Relaxed surfaces of CoPdScSn (P4/nmm)

Miller indices refer to the conventional cell with roughly a = 4.5 Å, c = 6.3 Å. A slab's termination, or an adsorbate's site, needn't be the most stable one. Unless it was free, the lattice is the bulk crystal's, which may come from another functional.

A (112) slab (20 Co, 20 Pd, 20 Sc and 20 Sn atoms), relaxed in PBEsol:
80
Lattice="6.2055 0 0 0 18.0319 0 0 0 24.0686" pbc="T T F"
Sn 4.654 0.064 7.362
Sc 1.551 8.994 7.447
Sn 4.654 9.08 7.362
Sc 1.551 18.01 7.447
Sn 4.654 4.742 7.528
Sc 1.551 4.803 7.527
Sc 1.551 13.819 7.527
Sn 4.654 13.758 7.528
Pd 3.149 2.394 7.631
Pd 6.16 2.394 7.631
Pd 3.149 11.41 7.631
Pd 6.16 11.41 7.631
Co 3.274 6.92 7.794
Co 6.034 6.92 7.794
Co 3.274 15.936 7.794
Co 6.034 15.936 7.794
Co 0.022 4.702 9.704
Co 3.081 4.702 9.704
Sn 1.551 6.875 9.697
Co 0.022 13.718 9.704
Co 3.081 13.718 9.704
Sn 1.551 15.891 9.697
Pd 0.035 0.202 9.776
Pd 3.068 0.202 9.776
Sc 4.654 2.538 9.833
Sn 1.551 2.559 9.825
Sc 4.654 6.928 9.802
Pd 0.035 9.218 9.776
Pd 3.068 9.218 9.776
Sn 1.551 11.575 9.825
Sc 4.654 11.554 9.833
Sc 4.654 15.944 9.802
Sc 1.551 4.767 11.939
Sn 4.654 4.764 11.925
Sc 1.551 13.783 11.939
Sn 4.654 13.78 11.925
Co 0.006 2.609 12.034
Co 3.097 2.609 12.034
Pd 0.047 7.117 12.034
Pd 3.056 7.117 12.034
Co 0.006 11.625 12.034
Co 3.097 11.625 12.034
Pd 0.047 16.133 12.034
Pd 3.056 16.133 12.034
Sc 1.551 0.452 12.13
Sn 4.654 0.454 12.144
Sc 1.551 9.468 12.13
Sn 4.654 9.47 12.144
Sn 1.551 2.66 14.244
Sc 4.654 2.68 14.236
Sn 1.551 11.676 14.244
Sc 4.654 11.696 14.236
Pd 0.035 5.016 14.292
Pd 3.068 5.016 14.292
Sc 4.654 7.307 14.266
Pd 0.035 14.032 14.292
Pd 3.068 14.032 14.292
Sc 4.654 16.323 14.266
Co 0.022 0.516 14.365
Co 3.081 0.516 14.365
Sn 1.551 7.359 14.371
Co 0.022 9.532 14.365
Co 3.081 9.532 14.365
Sn 1.551 16.375 14.371
Co 3.274 7.314 16.274
Co 6.034 7.314 16.274
Co 3.274 16.33 16.274
Co 6.034 16.33 16.274
Pd 3.149 2.825 16.437
Pd 6.16 2.825 16.437
Pd 3.149 11.841 16.437
Pd 6.16 11.841 16.437
Sc 1.551 0.415 16.542
Sn 4.654 0.477 16.541
Sc 1.551 9.431 16.542
Sn 4.654 9.493 16.541
Sc 1.551 5.241 16.622
Sc 1.551 14.257 16.622
Sn 4.654 5.154 16.706
Sn 4.654 14.17 16.706

A (001) slab (4 Co, 4 Pd, 4 Sc and 4 Sn atoms, net moment 0.4 μB), relaxed in PBEsol with the first 8 atoms held:
16
Lattice="4.388 0 0 0 4.388 0 0 0 26.2497" pbc="T T F"
Sn 2.194 0 10.504
Sc 0 2.194 10.528
Pd 0 0 12.259
Pd 2.194 2.194 12.259
Sc 2.194 0 13.991
Sn 0 2.194 14.014
Co 0 0 15.529
Co 2.194 2.194 15.529
Sc 2.194 0 7.447
Sn 0 2.194 7.465
Co 0 0 8.976
Co 2.194 2.194 8.976
Sn 2.194 0 17.077
Sc 0 2.194 17.101
Pd 0 0 18.651
Pd 2.194 2.194 18.651

A (113) slab (24 Co, 24 Pd, 24 Sc and 24 Sn atoms, net moment 1.8 μB), relaxed in PBEsol:
96
Lattice="6.2055 0 0 0 22.7529 0 0 0 25.6031" pbc="T T F"
Pd 3.142 2.03 7.74
Pd 6.166 2.03 7.74
Sc 1.551 4.289 8.004
Sn 4.654 4.252 7.951
Sn 1.551 15.689 8.016
Sc 4.654 15.785 8.063
Co 3.254 6.319 8.603
Co 6.054 6.319 8.603
Sn 4.654 8.497 8.587
Sc 4.654 19.839 8.619
Sn 1.551 19.888 8.582
Sc 1.551 8.412 8.652
Co 0.118 17.73 8.683
Co 2.985 17.73 8.683
Pd 3.104 22.125 9.173
Pd 6.204 22.125 9.173
Pd 3.156 10.704 9.349
Pd 6.153 10.704 9.349
Sc 1.551 13.035 9.612
Sn 4.654 13.026 9.676
Sn 1.551 1.65 9.847
Sc 4.654 1.657 9.826
Co 3.144 15.162 10.115
Co 6.165 15.162 10.115
Co 0.032 3.808 10.16
Co 3.071 3.808 10.16
Sn 1.551 5.941 10.481
Sc 4.654 5.95 10.572
Sc 1.551 17.336 10.635
Sn 4.654 17.336 10.568
Pd 0.027 8.208 10.983
Pd 3.076 8.208 10.983
Pd 3.126 19.636 10.952
Pd 6.182 19.636 10.952
Sc 1.551 21.863 11.46
Sn 4.654 21.899 11.489
Sn 1.551 10.48 11.558
Sc 4.654 10.456 11.554
Co 0.011 12.608 11.822
Co 3.092 12.608 11.822
Co 0.009 1.252 11.999
Co 3.094 1.252 11.999
Sn 1.551 14.709 12.239
Sc 1.551 3.386 12.331
Sn 4.654 3.383 12.311
Sc 4.654 14.702 12.267
Pd 0.033 5.692 12.77
Pd 3.069 5.692 12.77
Pd 3.136 16.965 12.833
Pd 6.172 16.965 12.833
Sc 1.551 7.956 13.336
Sn 1.551 19.274 13.292
Sc 4.654 19.272 13.272
Sn 4.654 7.949 13.364
Co 3.111 21.405 13.604
Co 6.197 21.405 13.604
Co 3.114 10.05 13.781
Co 6.195 10.05 13.781
Sc 1.551 12.201 14.05
Sn 4.654 12.178 14.045
Sn 1.551 0.758 14.114
Sc 4.654 0.794 14.143
Pd 3.13 14.449 14.62
Pd 6.179 14.449 14.62
Pd 0.023 3.022 14.651
Pd 3.079 3.022 14.651
Sn 1.551 5.322 15.035
Sc 4.654 5.321 14.968
Sc 1.551 16.708 15.031
Sn 4.654 16.716 15.122
Co 3.135 18.85 15.443
Co 6.173 18.85 15.443
Co 0.041 7.495 15.488
Co 3.062 7.495 15.488
Sc 1.551 21 15.777
Sn 4.654 21.007 15.756
Sn 1.551 9.631 15.927
Sc 4.654 9.622 15.991
Pd 0.053 11.954 16.254
Pd 3.05 11.954 16.254
Pd 0.001 0.532 16.43
Pd 3.101 0.532 16.43
Co 3.221 4.927 16.92
Co 6.088 4.927 16.92
Sc 1.551 2.818 16.984
Sn 4.654 2.769 17.021
Sn 1.551 14.16 17.016
Sc 4.654 14.246 16.951
Co 0.151 16.338 17
Co 2.952 16.338 17
Sc 1.551 6.873 17.54
Sn 4.654 6.969 17.587
Sc 4.654 18.368 17.599
Sn 1.551 18.405 17.652
Pd 0.039 20.627 17.864
Pd 3.063 20.627 17.864
